Relaxed surfaces of Ag2CdSiTeSe3 (P1)

Miller indices refer to the conventional cell with roughly a = 6.2 Å, b = 6.2 Å, c = 7.2 Å, alpha = 64.3°, beta = 64.3°, gamma = 90.0°. A slab's termination, or an adsorbate's site, needn't be the most stable one. Unless it was free, the lattice is the bulk crystal's, which may come from another functional.

A (011) slab (6 Ag, 3 Cd, 9 Se, 3 Si and 3 Te atoms), relaxed in r2SCAN with the first 10 atoms held:
24
Lattice="6.0991 0 0 -3.0117 6.4965 0 0 0 29.9225" pbc="T T F"
Se 1.329 6.206 11.768
Ag -0.066 1.642 12.677
Te -1.659 3.733 13.577
Ag 0.157 5.778 14.094
Se 1.646 1.316 14.821
Si 2.939 3.085 15.498
Se 1.609 4.855 16.092
Cd -0.086 0.544 16.691
Se 4.326 2.535 17.245
Ag -0.08 4.468 18.154
Te 3.885 0.88 7.726
Ag 3.014 5.963 8.27
Ag -0.283 2.269 9.004
Se -1.232 4.777 9.433
Si 2.977 0.195 9.994
Se 1.637 1.952 10.645
Cd 2.98 4.187 11.288
Te 1.376 0.096 19.005
Ag 3.33 1.966 19.775
Se 1.756 4.072 20.104
Si 3.009 5.849 20.969
Cd -0.37 3.441 21.496
Se 4.698 1.04 21.753
Se -1.812 5.221 22.674

A (011) slab (12 Ag, 6 Cd, 18 Se, 6 Si and 6 Te atoms), relaxed in r2SCAN with the first 22 atoms held:
48
Lattice="7.1607 0 0 -2.0302 11.0669 0 0 0 30.8312" pbc="T T F"
Se 0.476 1.717 11.768
Se 3.041 7.251 11.768
Ag 4.083 4.902 12.677
Ag -0.513 10.436 12.677
Te -0.511 5.469 13.577
Te 2.054 11.003 13.577
Ag 0.58 2.961 14.094
Ag 3.146 8.494 14.094
Se 3.067 3.487 14.821
Se -1.529 9.02 14.821
Si 4.127 1.569 15.498
Si -0.468 7.103 15.498
Se 6.293 2.032 16.092
Se 1.697 7.565 16.092
Cd 3.095 5.382 16.691
Cd -1.5 10.916 16.691
Se 3.046 0.542 17.245
Se 5.611 6.076 17.245
Ag -0.508 3.727 18.154
Ag 2.057 9.261 18.154
Te 2.058 4.294 19.054
Te 4.624 9.827 19.054
Te 4.394 7.073 7.806
Te 1.51 1.377 7.864
Ag 2.182 5.75 8.292
Ag 4.772 4.734 9.097
Ag 0.501 10.343 9.197
Se 3.115 10.214 9.259
Se 0.304 4.565 9.426
Si 1.529 2.632 9.925
Si 4.122 8.318 9.989
Se 3.657 3.139 10.74
Se -0.88 8.729 10.707
Cd 5.182 0.977 11.104
Cd 0.552 6.56 11.152
Ag 2.803 1.644 19.617
Ag 5.536 7.23 19.675
Se 5.44 2.231 20.093
Se 0.989 7.783 20.193
Si 6.628 0.447 20.924
Si 2.065 5.877 21.015
Cd 6.255 4.28 21.357
Cd 1.197 10.061 21.415
Se 1.521 0.95 21.784
Se 4.249 6.07 21.752
Ag 4.307 8.523 22.111
Se 3.394 10.763 22.734
Se 0.991 5.095 22.815

A (010) slab (6 Ag, 3 Cd, 9 Se, 3 Si and 3 Te atoms), relaxed in r2SCAN with the first 10 atoms held:
24
Lattice="6.0991 0 0 -2.9973 6.5934 0 0 0 29.6674" pbc="T T F"
Ag 0.039 6.167 11.674
Se 1.751 4.204 12.597
Cd 0.019 2.221 12.997
Te -1.555 6.583 13.912
Si 3.044 4.626 14.443
Se 4.431 2.869 14.96
Ag 3.259 0.698 15.899
Se 1.714 5.119 16.244
Ag 0.024 3.19 17.071
Se 1.736 1.228 17.993
Se 4.694 0.321 7.336
Te 1.4 2.618 8.124
Cd 0.243 5.097 8.426
Si -0.128 0.863 9.066
Se -1.847 5.669 9.861
Ag 2.9 3.404 10.226
Se 4.698 1.536 10.896
Cd 3.143 5.818 18.301
Te -1.594 3.543 19.303
Si 3.018 1.563 19.866
Se 1.305 6.266 20.263
Ag 0.534 3.753 20.927
Ag 0.088 0.852 21.356
Se 2.176 2.06 21.937

A (100) slab (6 Ag, 3 Cd, 9 Se, 3 Si and 3 Te atoms), relaxed in r2SCAN with the first 10 atoms held:
24
Lattice="6.163 0 0 -2.9856 6.5085 0 0 0 29.888" pbc="T T F"
Te -1.351 6.186 11.867
Ag -0.127 1.693 12.61
Se 1.624 3.614 13.545
Ag 0.043 5.624 14.211
Se 4.376 1.327 14.701
Si 3.034 3.094 15.277
Se -1.831 4.879 15.915
Cd 5.909 0.492 16.709
Te 1.621 2.493 17.278
Ag -0.141 4.508 18.021
Se 2.064 0.905 7.885
Ag 3.245 6.017 8.374
Ag 0.276 2.326 9.106
Se 1.249 4.861 9.298
Si 3.031 0.267 9.851
Se 4.339 2.046 10.523
Cd 2.911 4.194 11.338
Se 1.585 6.455 18.915
Ag 2.861 1.798 19.755
Se 4.211 4.082 19.926
Si 2.958 5.887 20.713
Cd 0.105 3.455 21.404
Se 1.13 1.044 21.493
Te 1.63 5.304 22.701

A (101) slab (6 Ag, 3 Cd, 9 Se, 3 Si and 3 Te atoms), relaxed in r2SCAN with the first 10 atoms held:
24
Lattice="6.163 0 0 -2.9713 6.5504 0 0 0 29.6505" pbc="T T F"
Ag 0.093 6.264 11.699
Se -1.566 4.331 12.576
Cd -0.034 2.201 13.018
Se 4.816 0.025 13.813
Si 3.254 4.851 14.36
Te 1.841 2.86 14.991
Ag 3.234 0.607 15.849
Se -1.611 5.331 16.194
Ag 0.079 3.382 17.075
Se 4.583 1.45 17.951
Se 1.436 0.634 7.244
Se 4.867 2.766 8.275
Cd -0.32 5.184 8.297
Si 0.162 1.169 8.98
Te 1.969 5.707 9.756
Ag 3.394 3.378 10.31
Se 1.412 1.695 10.879
Cd 3.217 5.929 18.36
Se 1.892 3.696 19.097
Si 3.253 1.971 19.747
Te -1.015 6.425 20.397
Ag -0.086 3.799 20.659
Ag -0.109 1.053 21.47
Se 4.12 2.585 21.779
